Relaxed structures: R32 Ga7Te10(01-12) on F-43m ZnTe(110)

1 cell of Ga7Te10(01-12) on 6 of ZnTe(110), with [01-1-1] along [1-1-1]; the film is strained by +3.6% and +3.1% in the plane and −1.5% along its normal. The learned potential PET-MAD placed the film on the substrate, for up to three pairs of terminations. DFT then relaxed up to 6 Å on each side of the interface, with the rest of the substrate held and the rest of the film rigid, and the same atoms of each slab alone.

The interface (56 Ga, 134 Te and 54 Zn atoms), relaxed in r2SCAN+rVV10:
244
Lattice="8.606 6.0853 0 -8.606 12.1707 0 0 0 60.48" pbc="T T F"
Te -2.155 4.4 6.579
Te 2.148 4.4 6.579
Te -6.458 10.485 6.579
Te -2.155 10.485 6.579
Te 2.148 10.485 6.579
Te -2.155 16.57 6.579
Zn -0.005 5.62 7.307
Zn 4.298 5.62 7.307
Zn -4.308 11.705 7.307
Zn -0.005 11.705 7.307
Zn 4.298 11.705 7.307
Zn -0.005 17.79 7.307
Zn -2.153 3.059 8.84
Zn 2.15 3.059 8.84
Zn -6.456 9.144 8.84
Zn -2.153 9.144 8.84
Zn 2.15 9.144 8.84
Zn -2.153 15.23 8.84
Te -0.003 1.528 8.944
Te -4.306 7.614 8.944
Te -0.003 7.614 8.944
Te 4.3 7.613 8.944
Te -4.306 13.699 8.944
Te -0.003 13.699 8.944
Te -2.151 4.547 11.048
Te 2.152 4.547 11.048
Te -6.454 10.633 11.048
Te -2.151 10.633 11.048
Te 2.152 10.633 11.048
Te -2.151 16.718 11.048
Zn 0.001 6.075 11.091
Zn 4.304 6.075 11.091
Zn -4.302 12.16 11.091
Zn 0.001 12.16 11.091
Zn 4.304 12.16 11.091
Zn 0.001 18.245 11.091
Te 0 1.521 13.214
Zn -2.151 3.043 13.214
Zn 2.152 3.043 13.214
Te -4.303 7.607 13.214
Te 0 7.607 13.214
Te 4.303 7.607 13.214
Zn -6.454 9.128 13.214
Zn -2.151 9.128 13.214
Zn 2.151 9.128 13.214
Te -4.303 13.692 13.214
Te 0 13.692 13.214
Zn -2.152 15.213 13.214
Zn 0 0 15.365
Te -2.151 4.564 15.365
Te 2.151 4.564 15.365
Te 6.454 4.564 15.365
Zn -4.303 6.085 15.365
Zn 0 6.085 15.365
Zn 4.303 6.085 15.365
Te -6.455 10.649 15.365
Te -2.152 10.649 15.365
Te 2.151 10.649 15.365
Zn -4.303 12.171 15.365
Zn 0 12.171 15.365
Te 0 1.521 17.517
Zn -2.151 3.043 17.517
Zn 2.152 3.043 17.517
Te -4.303 7.607 17.517
Te 0 7.607 17.517
Te 4.303 7.607 17.517
Zn -6.454 9.128 17.517
Zn -2.151 9.128 17.517
Zn 2.151 9.128 17.517
Te -4.303 13.692 17.517
Te 0 13.692 17.517
Zn -2.152 15.213 17.517
Te 2.133 4.625 19.611
Te 6.424 4.641 19.58
Te -2.091 10.679 19.624
Zn -4.295 12.118 19.608
Zn 0.09 12.156 19.638
Zn 0.008 0.008 19.658
Te -2.178 4.532 19.743
Zn -0.053 6.109 19.695
Zn 4.285 6.142 19.71
Te -6.458 10.635 19.706
Te 2.184 10.559 19.701
Zn 4.288 12.168 19.689
Zn 2.24 2.969 21.618
Te -0.003 13.864 21.625
Te -4.275 13.628 21.713
Zn -2.225 15.257 21.653
Te 0 1.597 21.779
Te -4.232 7.725 21.773
Te -0.095 7.606 21.904
Zn 2.171 8.96 21.891
Zn 6.359 9.116 21.945
Zn -2.189 9.345 21.868
Te 4.314 7.465 22.031
Zn -6.392 9.228 21.996
Te 2.111 11.098 23.435
Zn -0.334 12.054 23.39
Zn 0.092 17.845 23.382
Zn -0.096 5.627 23.599
Te 2.181 4.414 23.803
Te -1.907 16.407 23.92
Zn -4.197 6.345 23.972
Zn -4.248 12.342 24.047
Zn 4.586 5.743 24.12
Te -2.239 10.58 24.131
Te -6.341 10.666 24.242
Te -2.335 4.408 24.261
Te -3.923 14.246 25.823
Ga 2.361 3.019 26.13
Ga 2.034 11.546 26.064
Te -4.531 7.097 26.499
Te 2.607 9.02 26.471
Te 5.511 6.374 26.611
Ga 5.237 8.978 26.625
Te -0.268 12.531 26.606
Ga -5.938 9.448 26.995
Te 1.462 5.259 27.301
Te 0.974 1.32 27.733
Te -4.026 11.291 27.765
Te -0.8 8.402 28.297
Ga 3.805 5.439 28.526
Te -2.386 4.182 28.675
Ga 0.228 3.591 28.942
Ga 1.634 9.005 28.943
Ga 0.4 12.921 29.059
Ga -5.299 13.256 29.17
Te 0.933 15.484 29.229
Ga -2.45 10.041 29.484
Te -3.823 15.428 29.59
Te 2.341 11.326 30.015
Te 3.157 7.305 30.335
Te 7.111 6.475 30.642
Ga 5.49 8.582 30.665
Te -1.53 12.197 30.77
Te -3.962 8.503 31.067
Te 0.975 4.074 31.335
Ga -6.339 9.713 31.538
Te -5.797 12.361 31.705
Ga 0.556 1.603 31.922
Ga 0.51 10.903 31.923
Te 0.088 8.443 32.53
Te 5.221 10.318 32.535
Ga 6.433 5.741 33.144
Ga -2.366 8.888 33.144
Te -1.61 15.312 33.358
Ga 1.069 14.921 33.53
Te 3.965 6.159 33.733
Te 1.41 12.283 34.001
Te -2.875 11.253 34.294
Te -0.364 1.2 34.399
Ga -1.84 3.425 34.453
Te 0.135 5.21 34.935
Te -3.331 7.316 35.067
Te -5.184 14.383 35.465
Ga -0.554 11.356 35.602
Te -6.744 10.104 35.738
Ga -2.695 15.113 35.814
Ga -4.125 9.687 36.065
Ga 4.559 6.696 36.167
Ga -1.023 7.163 36.408
Te 5.029 9.309 36.488
Ga 1.781 3.89 36.625
Te 0.508 9.256 36.748
Te 6.535 5.16 37.17
Te -1.253 13.355 37.288
Te 2.708 12.504 37.826
Ga 1.08 14.627 37.771
Te 2.665 6.04 37.938
Te 0.251 2.355 38.227
Te -3.417 10.096 38.494
Ga -2.125 3.565 38.698
Te -1.584 6.213 38.865
Ga 4.724 4.755 39.083
Ga -3.837 7.625 39.081
Te -4.305 14.465 39.689
Te 0.829 16.34 39.695
Ga 1.847 2.739 40.303
Ga 2.041 11.763 40.304
Te 2.604 9.164 40.518
Ga 5.282 8.773 40.69
Te -0.428 12.181 40.892
Te 5.624 6.135 41.16
Te 1.339 5.105 41.453
Te -4.756 7.223 41.559
Ga -6.232 9.447 41.613
Te -4.257 11.232 42.094
Te 0.883 1.167 42.227
Te -0.971 8.234 42.625
Ga 3.66 5.208 42.761
Te -2.53 3.956 42.898
Ga 1.518 8.964 42.973
Ga 0.089 3.538 43.224
Ga 0.167 12.718 43.326
Ga -5.415 13.186 43.567
Te 0.636 15.331 43.647
Ga -2.612 9.912 43.785
Te -3.885 15.278 43.908
Te 2.142 11.182 44.33
Te 2.961 7.206 44.447
Ga 5.294 8.479 44.931
Te 6.922 6.356 44.986
Te -1.727 12.062 45.098
Te -4.141 8.377 45.386
Te 0.796 3.947 45.654
Ga -6.518 9.587 45.857
Te -5.976 12.235 46.024
Ga 0.377 1.476 46.241
Ga 0.331 10.777 46.242
Te -0.091 8.316 46.849
Te 5.043 10.192 46.854
Ga 6.254 5.614 47.463
Ga -2.545 8.762 47.463
Te -1.788 15.186 47.678
Ga 0.89 14.795 47.849
Te 3.786 6.032 48.052
Te 1.232 12.157 48.32
Te -3.053 11.127 48.613
Te -0.517 1.054 48.716
Ga -2.015 3.242 48.728
Te -0.048 5.033 49.259
Te -3.513 7.168 49.356
Ga -0.744 11.279 49.94
Te -6.98 9.913 50.075
Ga -2.665 15.129 50.216
Ga -4.388 9.562 50.312
Te -5.182 14.318 50.376
Ga 4.43 6.402 50.553
Ga -1.141 7.108 50.603
Te 4.803 9.141 50.745
Te 0.345 9.177 51.039
Ga 1.591 3.907 51.119
Te 6.493 5.112 51.576
Te -1.401 13.223 51.645
Ga 0.949 14.4 52.216
Ga -1.809 3.666 52.26
Te 2.507 6.031 52.305
Te 2.406 12.211 52.407
Te 0.237 2.274 52.696
Ga -4.068 7.361 52.821
Te -3.705 9.878 52.791
Ga 4.282 3.593 53.091
Te -1.729 6.161 53.104
Te 0.803 16.169 53.96

The strained slab of R32 Ga7Te10(01-12) alone (56 Ga and 80 Te atoms), relaxed in r2SCAN+rVV10:
136
Lattice="8.606 6.0853 0 -8.606 12.1707 0 0 0 43.2" pbc="T T F"
Te -4.261 14.325 7.107
Ga 2.455 2.724 8.43
Te 2.695 9.322 8.398
Te 5.667 6.112 8.614
Te -0.221 12.511 8.773
Te -4.389 7.349 8.95
Ga 2.236 11.823 8.977
Te 1.543 5.079 9.246
Ga 4.818 8.26 9.687
Te -4.006 11.384 9.932
Te 1.04 1.213 10.098
Ga -5.468 9.264 10.192
Ga 4.014 5.084 10.309
Te -0.892 8.329 10.549
Te -2.284 4.081 10.754
Ga 1.551 9.076 10.858
Ga 0.338 3.599 11.108
Ga 0.258 12.9 11.26
Ga -5.278 13.247 11.45
Te 0.878 15.51 11.448
Ga -2.408 10.081 11.702
Te -3.717 15.297 11.755
Te 3.398 7.373 11.965
Te 2.291 11.339 12.138
Te 7.134 6.485 12.877
Ga 5.641 8.689 12.88
Te -1.577 12.222 13.042
Te -3.966 8.534 13.29
Te 0.971 4.105 13.558
Ga -6.343 9.744 13.761
Te -5.801 12.393 13.928
Ga 0.552 1.634 14.145
Ga 0.506 10.934 14.146
Te 0.084 8.474 14.753
Te 5.218 10.35 14.759
Ga 6.429 5.772 15.367
Ga -2.37 8.919 15.367
Te -1.614 15.344 15.582
Ga 1.065 14.952 15.753
Te 3.961 6.19 15.956
Te 1.407 12.315 16.224
Te -2.879 11.284 16.517
Te -0.368 1.232 16.622
Ga -1.844 3.457 16.676
Te 0.131 5.241 17.158
Te -3.335 7.347 17.29
Te -5.188 14.414 17.689
Ga -0.557 11.387 17.825
Te -6.748 10.136 17.961
Ga -2.699 15.144 18.037
Ga -4.129 9.718 18.288
Ga 4.556 6.727 18.39
Ga -1.027 7.195 18.631
Te 5.025 9.34 18.711
Ga 1.777 3.921 18.849
Te 0.504 9.287 18.971
Te 6.531 5.191 19.393
Te -1.257 13.386 19.511
Te 2.704 12.536 20.049
Ga 1.076 14.658 19.994
Te 2.661 6.071 20.161
Te 0.247 2.386 20.45
Te -3.421 10.127 20.718
Ga -2.129 3.596 20.921
Te -1.587 6.244 21.088
Ga 4.72 4.786 21.306
Ga -3.841 7.656 21.305
Te -4.309 14.496 21.912
Te 0.825 16.372 21.918
Ga 1.843 2.771 22.527
Ga 2.037 11.794 22.527
Te 2.6 9.195 22.741
Ga 5.278 8.804 22.913
Te -0.431 12.212 23.116
Te 5.62 6.166 23.384
Te 1.335 5.136 23.677
Te -4.76 7.254 23.782
Ga -6.236 9.479 23.836
Te -4.261 11.263 24.317
Te 0.879 1.199 24.45
Te -0.974 8.265 24.848
Ga 3.656 5.239 24.985
Te -2.534 3.987 25.121
Ga 1.514 8.996 25.196
Ga 0.085 3.57 25.447
Ga 0.163 12.749 25.549
Ga -5.419 13.217 25.79
Te 0.632 15.362 25.87
Ga -2.615 9.944 26.008
Te -3.888 15.31 26.131
Te 2.138 11.213 26.553
Te 2.957 7.238 26.67
Te 6.918 6.387 27.209
Ga 5.29 8.51 27.154
Te -1.731 12.093 27.321
Te -4.145 8.408 27.609
Te 0.793 3.979 27.877
Ga -6.522 9.618 28.08
Te -5.98 12.266 28.247
Ga 0.373 1.508 28.464
Ga 0.327 10.808 28.465
Te -0.095 8.348 29.072
Te 5.039 10.223 29.078
Ga 6.25 5.646 29.686
Ga -2.549 8.793 29.686
Te -1.792 15.217 29.901
Ga 0.886 14.826 30.072
Te 3.782 6.064 30.275
Te 1.228 12.188 30.543
Te -3.057 11.158 30.836
Te -0.52 1.085 30.939
Ga -2.019 3.273 30.951
Te -0.052 5.064 31.482
Te -3.517 7.199 31.579
Ga -0.748 11.311 32.163
Te -6.984 9.944 32.298
Ga -2.669 15.161 32.439
Ga -4.392 9.593 32.535
Te -5.186 14.35 32.599
Ga 4.426 6.433 32.776
Ga -1.145 7.139 32.826
Te 4.799 9.172 32.968
Ga 1.587 3.939 33.342
Te 0.341 9.208 33.263
Te 6.489 5.143 33.799
Te -1.405 13.254 33.868
Ga 0.945 14.431 34.44
Ga -1.813 3.698 34.483
Te 2.503 6.063 34.528
Te 2.402 12.242 34.63
Te 0.233 2.305 34.919
Ga -4.072 7.393 35.044
Te -3.709 9.909 35.014
Ga 4.278 3.624 35.314
Te -1.733 6.192 35.327
Te 0.799 16.2 36.183
